Relaxed structures from a DFT study of the reaction CBr4(g) → CBr3* + Br* (dissociative adsorption; CBr3 goes to the P atom and Br to the In atom) at two top atoms that surface each other across a trough (bare In and bare P) on clean InP(110)

They can include metastable forms and reference structures, such as a clean host or a free molecule. Learned potentials proposed many of the starting structures, and made any amorphous part.

A slab (Br4CH12In30P30), relaxed in r2SCAN+rVV10 with the first 24 atoms held:
77
Lattice="12.4857 0 0 0 11.7716 0 0 0 27.5" pbc="T T F"
H 0 1.01 6
H 4.162 1.01 6
H 8.324 1.01 6
H 0 6.896 6
H 4.162 6.896 6
H 8.324 6.896 6
H 2.081 3.589 6.261
H 6.243 3.589 6.261
H 10.405 3.589 6.261
H 2.081 9.475 6.261
H 6.243 9.475 6.261
H 10.405 9.475 6.261
In 0 0 7.429
In 4.162 0 7.429
In 8.324 0 7.429
P 2.081 4.414 7.429
P 6.243 4.414 7.429
P 10.405 4.414 7.429
In 0 5.886 7.429
In 4.162 5.886 7.429
In 8.324 5.886 7.429
P 2.081 10.3 7.429
P 6.243 10.3 7.429
P 10.405 10.3 7.429
P 4.164 1.392 9.528
P 8.324 1.388 9.538
P 12.483 1.392 9.528
In 2.081 2.864 9.473
In 6.245 2.869 9.484
In 10.402 2.869 9.485
P -0.001 7.276 9.534
P 4.163 7.276 9.534
P 8.324 7.279 9.53
In 2.081 8.75 9.481
In 6.243 8.749 9.477
In 10.405 8.75 9.477
P 2.081 4.312 11.574
P 6.247 4.313 11.598
P 10.4 4.313 11.598
In 0 5.792 11.587
In 4.161 5.792 11.587
In 8.323 5.798 11.581
P 2.08 10.187 11.598
P 6.245 10.18 11.597
P 10.402 10.18 11.597
In 4.167 11.665 11.564
In 8.324 11.672 11.589
In 12.48 11.665 11.564
P 4.179 1.413 13.621
P 12.468 1.414 13.62
P 8.323 1.385 13.68
In 2.081 2.861 13.704
P 0.014 7.26 13.683
P 4.147 7.26 13.683
P 8.323 7.277 13.675
In 6.228 8.734 13.744
In 10.419 8.735 13.745
In 6.253 2.887 13.756
In 10.394 2.887 13.756
In 2.081 8.759 13.762
In 8.323 5.391 15.345
In 4.177 11.319 15.288
In 8.324 11.251 15.331
In 12.469 11.32 15.287
In 0.029 5.396 15.398
In 4.132 5.397 15.399
P 2.081 4.058 15.941
P 2.08 10.126 15.94
P 6.241 4.15 15.989
P 10.405 4.15 15.99
P 6.222 10.027 15.968
P 10.425 10.028 15.969
Br 0.448 7.455 17.721
Br 3.722 7.46 17.715
C 2.087 7.145 18.783
Br 2.09 5.351 19.469
Br 2.087 8.439 20.217

A slab (Br4CH12In30P30), relaxed in r2SCAN+rVV10 with the first 24 atoms held:
77
Lattice="12.4857 0 0 0 11.7716 0 0 0 27.5" pbc="T T F"
H 0 1.01 6
H 4.162 1.01 6
H 8.324 1.01 6
H 0 6.896 6
H 4.162 6.896 6
H 8.324 6.896 6
H 2.081 3.589 6.261
H 6.243 3.589 6.261
H 10.405 3.589 6.261
H 2.081 9.475 6.261
H 6.243 9.475 6.261
H 10.405 9.475 6.261
In 0 0 7.429
In 4.162 0 7.429
In 8.324 0 7.429
P 2.081 4.414 7.429
P 6.243 4.414 7.429
P 10.405 4.414 7.429
In 0 5.886 7.429
In 4.162 5.886 7.429
In 8.324 5.886 7.429
P 2.081 10.3 7.429
P 6.243 10.3 7.429
P 10.405 10.3 7.429
P 4.162 1.393 9.529
P 8.325 1.391 9.531
P 12.483 1.392 9.533
In 2.079 2.867 9.482
In 6.245 2.865 9.476
In 10.404 2.868 9.482
P 4.162 7.274 9.532
P 8.324 7.276 9.535
P 12.484 7.276 9.533
In 2.081 8.747 9.473
In 6.242 8.75 9.48
In 10.404 8.752 9.48
P 2.08 4.302 11.597
P 6.246 4.304 11.586
P 10.408 4.303 11.6
In 0.001 5.787 11.58
In 4.165 5.781 11.577
In 8.325 5.788 11.585
P 2.077 10.196 11.579
P 6.242 10.189 11.597
P 10.401 10.188 11.598
In 4.162 11.675 11.572
In 8.321 11.676 11.578
In 12.48 11.676 11.58
P 0.006 1.385 13.673
P 4.156 1.398 13.651
P 8.318 1.412 13.651
In 6.226 2.887 13.746
P 0.002 7.274 13.668
P 4.168 7.267 13.651
P 8.32 7.273 13.675
In 2.093 8.738 13.704
In 10.403 8.743 13.745
In 2.08 2.881 13.76
In 10.408 2.867 13.754
In 6.24 8.75 13.75
In 8.301 5.382 15.34
In 12.481 5.385 15.337
In 4.193 11.282 15.305
In 8.34 11.295 15.302
In 12.481 11.254 15.321
In 4.139 5.476 15.434
P 2.109 10.023 15.929
P 2.072 4.144 15.982
P 6.219 4.145 15.967
P 10.394 4.148 15.98
P 10.4 10.024 15.974
P 6.269 10.051 15.966
Br 3.768 7.696 17.658
Br 6.771 7.058 18.63
C 4.894 6.855 19.079
Br 4.426 4.99 19.255
Br 4.527 7.794 20.731

A slab (Br4CH12In30P30), relaxed in r2SCAN+rVV10 with the first 24 atoms held:
77
Lattice="12.4857 0 0 0 11.7716 0 0 0 27.5" pbc="T T F"
H 0 1.01 6
H 4.162 1.01 6
H 8.324 1.01 6
H 0 6.896 6
H 4.162 6.896 6
H 8.324 6.896 6
H 2.081 3.589 6.261
H 6.243 3.589 6.261
H 10.405 3.589 6.261
H 2.081 9.475 6.261
H 6.243 9.475 6.261
H 10.405 9.475 6.261
In 0 0 7.429
In 4.162 0 7.429
In 8.324 0 7.429
P 2.081 4.414 7.429
P 6.243 4.414 7.429
P 10.405 4.414 7.429
In 0 5.886 7.429
In 4.162 5.886 7.429
In 8.324 5.886 7.429
P 2.081 10.3 7.429
P 6.243 10.3 7.429
P 10.405 10.3 7.429
P -0.001 1.395 9.527
P 4.164 1.393 9.529
P 8.323 1.387 9.536
In 2.083 2.868 9.478
In 6.244 2.869 9.48
In 10.402 2.868 9.483
P 0.001 7.274 9.535
P 4.164 7.266 9.546
P 8.323 7.282 9.529
In 2.086 8.742 9.468
In 6.238 8.749 9.48
In 10.407 8.747 9.475
P 2.081 4.315 11.584
P 6.246 4.32 11.585
P 10.398 4.32 11.59
In -0.001 5.795 11.592
In 4.162 5.8 11.621
In 8.322 5.806 11.582
P 2.084 10.186 11.574
P 6.244 10.173 11.606
P 10.407 10.173 11.596
In 4.17 11.663 11.563
In 8.328 11.659 11.577
In 12.482 11.661 11.558
P 4.174 1.413 13.618
P 8.333 1.387 13.65
P 12.476 1.416 13.61
In 2.084 2.877 13.723
In 6.261 2.875 13.719
In 10.399 2.887 13.739
P 4.156 7.248 13.738
P 0.005 7.268 13.694
P 8.319 7.277 13.682
In 2.088 8.739 13.71
In 6.227 8.739 13.768
In 10.406 8.742 13.756
In 8.333 5.376 15.338
In 4.226 11.334 15.299
In 8.308 11.283 15.323
In 12.384 11.34 15.287
In 0.028 5.378 15.37
In 4.153 5.394 15.485
P 2.058 10.184 15.824
P 2.07 4.067 15.963
P 6.274 4.098 15.952
P 10.416 4.137 15.98
P 6.238 10.034 15.995
P 10.383 10.031 15.984
Br 2.466 8.217 17.736
Br 4.531 5.837 18.461
C 2.948 6.826 19.144
Br 1.482 5.593 19.425
Br 3.435 7.69 20.801

A slab (Br4CH12In30P30), relaxed in r2SCAN+rVV10 with the first 24 atoms held:
77
Lattice="12.4857 0 0 0 11.7716 0 0 0 27.5" pbc="T T F"
H 0 1.01 6
H 4.162 1.01 6
H 8.324 1.01 6
H 0 6.896 6
H 4.162 6.896 6
H 8.324 6.896 6
H 2.081 3.589 6.261
H 6.243 3.589 6.261
H 10.405 3.589 6.261
H 2.081 9.475 6.261
H 6.243 9.475 6.261
H 10.405 9.475 6.261
In 0 0 7.429
In 4.162 0 7.429
In 8.324 0 7.429
P 2.081 4.414 7.429
P 6.243 4.414 7.429
P 10.405 4.414 7.429
In 0 5.886 7.429
In 4.162 5.886 7.429
In 8.324 5.886 7.429
P 2.081 10.3 7.429
P 6.243 10.3 7.429
P 10.405 10.3 7.429
P 0.002 1.384 9.532
P 4.156 1.384 9.532
P 8.325 1.386 9.528
In 2.078 2.87 9.486
In 6.243 2.859 9.47
In 10.405 2.865 9.48
P 0.007 7.279 9.537
P 4.157 7.273 9.54
P 8.321 7.294 9.522
In 6.232 8.75 9.476
In 10.411 8.745 9.468
In 2.087 8.755 9.496
P 6.25 4.335 11.544
P 2.081 4.318 11.591
P 10.389 4.353 11.558
In 0.004 5.801 11.595
In 4.163 5.797 11.606
In 8.31 5.83 11.58
P 6.246 10.163 11.611
P 10.407 10.163 11.594
In 4.169 11.645 11.561
In 8.328 11.651 11.558
In 12.482 11.651 11.567
P 2.083 10.161 11.667
P 12.47 1.501 13.544
P 8.324 1.416 13.591
P 4.18 1.473 13.558
In 6.265 2.938 13.692
In 10.371 2.934 13.696
P 8.304 7.242 13.717
P 12.457 7.232 13.732
In 2.124 8.558 13.732
In 10.377 8.725 13.744
In 2.1 2.945 13.781
P 4.202 7.152 13.751
In 6.211 8.713 13.768
In 8.305 11.326 15.256
In 4.418 11.494 15.29
In 12.192 11.519 15.258
In 0.023 5.321 15.403
In 8.286 5.329 15.39
P 2.058 10.463 15.559
In 4.206 5.495 15.75
P 10.34 10.038 15.95
P 6.262 4.009 15.965
P 2.091 4.085 16.025
P 10.396 4.095 15.976
P 6.283 10.046 15.989
C 1.827 10.24 17.405
Br 4.414 7.062 17.739
Br 0.882 8.619 17.881
Br 0.687 0.069 18.011
Br 3.461 10.42 18.435
